Relaxed structures from a DFT study of P on C's site next to interstitial C in SiC (P63mc); 4H polytype, on the C site with 4 Si at 1.89 Å

They can include metastable forms, forms that only their symmetry keeps from distorting, and reference structures, such as a clean host or a free molecule. Many lattices were held, and may come from another functional. Learned potentials proposed many of the starting structures, and made any amorphous part.

A supercell with the defect (80 C, 1 P and 80 Si atoms, charge +1), relaxed in r2SCAN:
161
Lattice="-6.1558 10.6622 0 7.6948 -2.6655 -10.0772 -12.3116 -5.3311 0" pbc="T T T"
Si -6.157 -5.327 -10.07
Si -3.076 -5.314 -10.067
Si -0.002 -5.328 -10.075
Si -9.223 -0.01 -10.075
Si 3.078 -0.003 -10.07
Si -7.681 2.66 -10.07
Si 1.544 2.663 -10.071
C 4.466 -2.655 -8.258
C -6.166 -5.306 -8.176
C -3.026 -5.261 -8.186
C -7.694 -2.677 -8.193
C -4.619 -2.663 -8.192
C 1.484 -2.654 -8.203
C -1.538 -2.631 -8.206
C -9.2 -0.049 -8.182
C -6.148 -0.002 -8.192
C -3.08 -0.01 -8.202
C 0.006 0.01 -8.197
C 3.088 -0.01 -8.179
C -1.545 2.621 -8.205
C -7.613 2.679 -8.186
C -4.587 2.661 -8.201
C 1.545 2.665 -8.184
C -0.043 5.221 -8.236
C -6.152 5.34 -8.188
C -3.09 5.321 -8.188
P -10.816 2.622 -7.955
Si -6.17 -3.533 -7.553
Si -3.051 -3.491 -7.557
Si -0.029 -3.541 -7.562
Si -7.67 -0.926 -7.554
Si -4.613 -0.891 -7.562
Si -1.53 -0.869 -7.565
Si 1.534 -0.883 -7.558
Si -6.093 1.775 -7.557
Si -3.073 1.752 -7.564
Si 0.007 1.774 -7.559
Si 3.081 1.767 -7.554
Si -4.624 4.434 -7.559
Si -1.587 4.359 -7.555
Si -0.471 6.863 -7.587
Si -3.189 7.103 -7.56
Si -4.575 -5.944 -7.452
Si 4.632 -0.912 -7.532
Si -8.969 1.651 -7.474
Si 1.543 4.434 -7.548
Si -7.674 4.46 -7.539
C -11.752 2.506 -6.339
C -12.715 1.526 -5.777
C -9.23 -3.556 -5.658
C -6.163 -3.545 -5.661
C -3.049 -3.474 -5.666
C -10.768 -0.874 -5.659
C -7.69 -0.892 -5.663
C -4.619 -0.89 -5.669
C -1.527 -0.859 -5.666
C 1.533 -0.883 -5.66
C -6.102 1.775 -5.665
C -3.076 1.753 -5.669
C 0.008 1.786 -5.662
C -4.625 4.433 -5.668
C -1.589 4.367 -5.663
C -6.191 7.12 -5.666
C -3.198 7.098 -5.665
C -7.691 -6.241 -5.643
C -9.074 1.771 -5.617
C -7.67 4.462 -5.648
C -10.657 4.659 -5.595
Si -10.505 2.861 -5.096
Si -9.236 -5.331 -5.032
Si -6.147 -5.314 -5.014
Si -10.765 -2.665 -5.037
Si -7.694 -2.664 -5.033
Si -4.619 -2.655 -5.041
Si -1.533 -2.621 -5.039
Si -9.214 0 -5.015
Si -6.148 -0.001 -5.042
Si -3.083 -0.007 -5.046
Si 0.006 0.016 -5.038
Si -1.554 2.626 -5.035
Si -7.592 2.685 -5.009
Si -4.589 2.662 -5.038
Si -0.05 5.22 -5.025
Si -6.14 5.346 -5.037
Si -3.103 5.316 -5.041
Si -9.142 5.451 -5
Si -4.675 8.005 -5.034
Si -1.685 7.975 -5.033
C -4.622 -2.665 -3.154
C -6.161 0 -3.158
C -3.089 -0.004 -3.157
C -13.87 2.655 -3.154
C -10.772 2.675 -3.232
C -4.609 2.668 -3.153
C -3.081 5.326 -3.151
C -7.696 8.003 -3.15
C -9.238 -5.33 -3.138
C -10.772 -2.665 -3.143
C -7.698 -2.665 -3.146
C -12.323 -0.016 -3.149
C -9.232 -0.002 -3.145
C -0.003 0.003 -3.138
C -7.668 2.678 -3.136
C -1.541 2.658 -3.148
C -12.316 5.339 -3.14
C -6.144 5.337 -3.149
C -9.209 5.356 -3.13
C -4.625 7.999 -3.146
Si -10.777 0.89 -2.558
Si -12.317 3.554 -2.556
Si -10.771 -4.439 -2.518
Si -7.697 -4.438 -2.512
Si -12.314 -1.788 -2.51
Si -9.232 -1.777 -2.513
Si -6.159 -1.776 -2.521
Si -3.085 -1.78 -2.529
Si -13.858 0.879 -2.52
Si -7.691 0.894 -2.522
Si -4.629 0.893 -2.534
Si -1.558 0.889 -2.535
Si -3.076 3.55 -2.516
Si -15.398 3.555 -2.512
Si -9.217 3.566 -2.535
Si -6.137 3.564 -2.507
Si -10.768 6.225 -2.518
Si -7.676 6.224 -2.512
Si -4.613 6.22 -2.517
Si -6.159 8.876 -2.532
C -10.781 0.893 -0.654
C -12.311 3.548 -0.65
C -10.781 -4.444 -0.591
C -12.313 -1.783 -0.616
C -9.234 -1.775 -0.624
C -6.16 -1.776 -0.626
C -13.854 0.884 -0.627
C -7.702 0.894 -0.636
C -4.646 0.896 -0.649
C -1.577 0.889 -0.636
C -9.239 3.545 -0.644
C -3.077 3.549 -0.62
C -15.391 3.554 -0.617
C -6.148 3.558 -0.617
C -13.852 6.222 -0.621
C -10.771 6.218 -0.628
C -7.691 6.201 -0.63
C -4.614 6.217 -0.621
C -9.245 8.876 -0.635
C -6.165 8.852 -0.633
Si -0.045 -0.027 -0.154
Si -12.314 0.002 -0.008
Si -9.24 0.012 -0.017
Si -6.176 0.003 -0.011
Si -3.134 -0.003 -0.045
Si -13.845 2.661 -0.007
Si -10.777 2.661 -0.016
Si -7.693 2.667 -0.009
Si -12.307 5.326 -0.013
Si -9.237 5.316 -0.014
Si -3.077 5.325 -0.001
Si -10.784 7.99 -0.004
Si -7.716 7.962 -0.034
